Relaxed point defects in Cu3POSe3 (Cm)

Each is one defect in a periodic cell, named by the atoms that it adds and removes. Nearby atoms may have rearranged, and its site needn't be the most stable one. Unless it was free, the lattice is the bulk crystal's, which may come from another functional.

Ru in place of one P atom (Cu18O6P5RuSe18, charge +1), loosely relaxed in r2SCAN:
48
Lattice="4.1967 7.4517 4.9457 8.1219 3.7258 -4.9139 -8.3029 3.7258 -4.9564" pbc="T T T"
Cu 2.688 5.887 -7.194
Cu 2.788 9.01 -7.166
Se 4.779 5.412 -5.954
Se 0.739 9.189 -5.875
Se -3.323 5.472 -5.813
Se 0.703 5.619 -5.828
Cu 4.027 7.409 -5.032
P 4.626 3.703 -4.452
P 0.499 7.421 -4.465
P 4.632 11.163 -4.476
Ru -3.632 3.682 -4.261
O 3.414 11.169 -3.555
O 3.425 3.713 -3.507
O -0.705 7.441 -3.522
O 7.534 7.453 -3.489
O -5.257 3.736 -3.432
Se 6.588 3.74 -3.295
Se 2.46 7.429 -3.311
Se 6.587 11.16 -3.335
Se -1.558 3.701 -3.151
Cu -1.255 9.053 -2.286
Cu 2.943 5.334 -2.191
Cu 2.777 9.576 -2.214
Cu 2.871 12.798 -2.187
Cu 3.015 2.113 -2.13
Cu -1.148 5.831 -2.055
Cu 7.032 5.852 -2.135
Cu 6.981 9.134 -2.088
Cu -1.133 1.623 -2.01
Se -3.303 5.692 -1.004
Se 4.935 5.731 -0.959
Se -3.26 9.201 -0.996
Se 4.836 9.227 -0.982
Se 0.731 9.502 -1.017
Se 0.944 1.977 -0.91
Se 0.903 5.482 -0.932
Se 9.045 9.388 -0.917
Cu 0.024 7.481 -0.175
Cu 3.695 11.145 -0.24
Cu 4.128 3.75 -0.073
Cu 8.117 7.429 -0.111
P 0.639 3.739 0.52
P 4.654 7.488 0.48
O 3.443 7.471 1.412
Se 6.611 7.491 1.647
Se 2.598 3.745 1.674
Cu 3.001 5.88 2.781
Cu 4.176 7.461 4.796

Ru in place of one P atom (Cu18O6P5RuSe18, charge -2, atomic moments summing to 0.9 μB), loosely relaxed in r2SCAN:
48
Lattice="4.1967 7.4517 4.9457 8.1219 3.7258 -4.9139 -8.3029 3.7258 -4.9564" pbc="T T T"
Cu 2.743 5.968 -7.143
Cu 2.764 8.888 -7.126
Cu -1.412 5.406 -6.995
Se 4.763 5.458 -5.995
Se 0.673 5.677 -5.859
Se -3.45 5.376 -5.841
Se 0.73 9.256 -5.8
Cu 3.898 7.442 -5.138
Cu -7.541 3.685 -4.464
P 4.656 3.73 -4.467
P 4.568 11.158 -4.472
P 0.494 7.446 -4.437
Ru -4.034 3.725 -4.189
O 3.353 11.142 -3.554
O 3.455 3.718 -3.523
O 7.539 7.445 -3.512
O -0.717 7.479 -3.521
O -5.857 3.707 -3.439
Se 6.666 3.712 -3.365
Se -1.751 3.857 -3.395
Se 2.459 7.47 -3.299
Se 6.509 11.158 -3.291
Cu 2.951 5.395 -2.152
Cu 7.085 5.77 -2.172
Cu 2.889 2.13 -2.108
Cu -1.176 5.77 -2.1
Cu -1.217 9.07 -2.086
Cu 7.009 9.112 -2.084
Cu 2.764 9.634 -2.099
Cu -1.224 2.149 -1.954
Se -3.332 5.704 -1.049
Se 5.001 5.673 -0.978
Se 4.869 9.144 -1.003
Se 9.091 9.424 -0.961
Se 0.807 1.924 -0.904
Se 0.871 5.479 -0.938
Se -3.357 9.22 -0.943
Se 0.764 9.462 -0.838
Cu 4.094 3.708 -0.184
Cu -0.123 7.425 -0.187
Cu 3.98 11.111 -0.18
Cu 8.116 7.53 -0.091
P 0.634 3.704 0.476
P 4.693 7.402 0.482
O 3.471 7.308 1.37
Se 2.577 3.651 1.616
Se 6.628 7.456 1.676
Cu 3.017 5.742 2.65

Ru in place of one P atom (Cu18O6P5RuSe18, atomic moments summing to 0.9 μB), loosely relaxed in r2SCAN:
48
Lattice="4.1967 7.4517 4.9457 8.1219 3.7258 -4.9139 -8.3029 3.7258 -4.9564" pbc="T T T"
Cu 2.737 5.881 -7.165
Cu 2.815 8.986 -7.199
Cu -1.318 5.377 -7.125
Se 4.8 5.413 -5.946
Se 0.752 9.192 -5.884
Se -3.335 5.455 -5.841
Se 0.707 5.6 -5.818
Cu 4 7.432 -5.105
P 0.514 7.414 -4.48
P 4.623 11.17 -4.478
P 4.617 3.705 -4.448
Ru -3.676 3.69 -4.252
O 3.403 11.177 -3.563
O 3.405 3.712 -3.518
O -0.689 7.439 -3.538
O 7.538 7.463 -3.493
O -5.33 3.699 -3.449
Se 6.578 3.758 -3.284
Se 2.483 7.419 -3.337
Se 6.579 11.157 -3.326
Se -1.592 3.713 -3.138
Cu 2.943 5.33 -2.176
Cu -1.188 9.056 -2.243
Cu 2.816 9.544 -2.209
Cu 2.997 2.111 -2.128
Cu -1.127 5.829 -2.084
Cu 7.03 5.875 -2.126
Cu 6.972 9.139 -2.062
Cu -1.123 1.639 -2.032
Se -3.292 5.713 -1.027
Se -3.247 9.204 -0.992
Se 0.784 9.48 -0.984
Se 0.933 1.964 -0.89
Se 0.907 5.488 -0.918
Se 4.938 5.738 -0.943
Se 4.851 9.263 -0.932
Se 9.049 9.386 -0.91
Cu 3.565 11.158 -0.272
Cu 0.003 7.476 -0.168
Cu 4.127 3.737 -0.108
Cu 8.113 7.421 -0.112
P 0.644 3.736 0.515
P 4.668 7.496 0.491
O 3.456 7.471 1.421
Se 2.6 3.748 1.663
Se 6.623 7.482 1.662
Cu 3.009 5.866 2.79
Cu 4.153 7.444 4.805
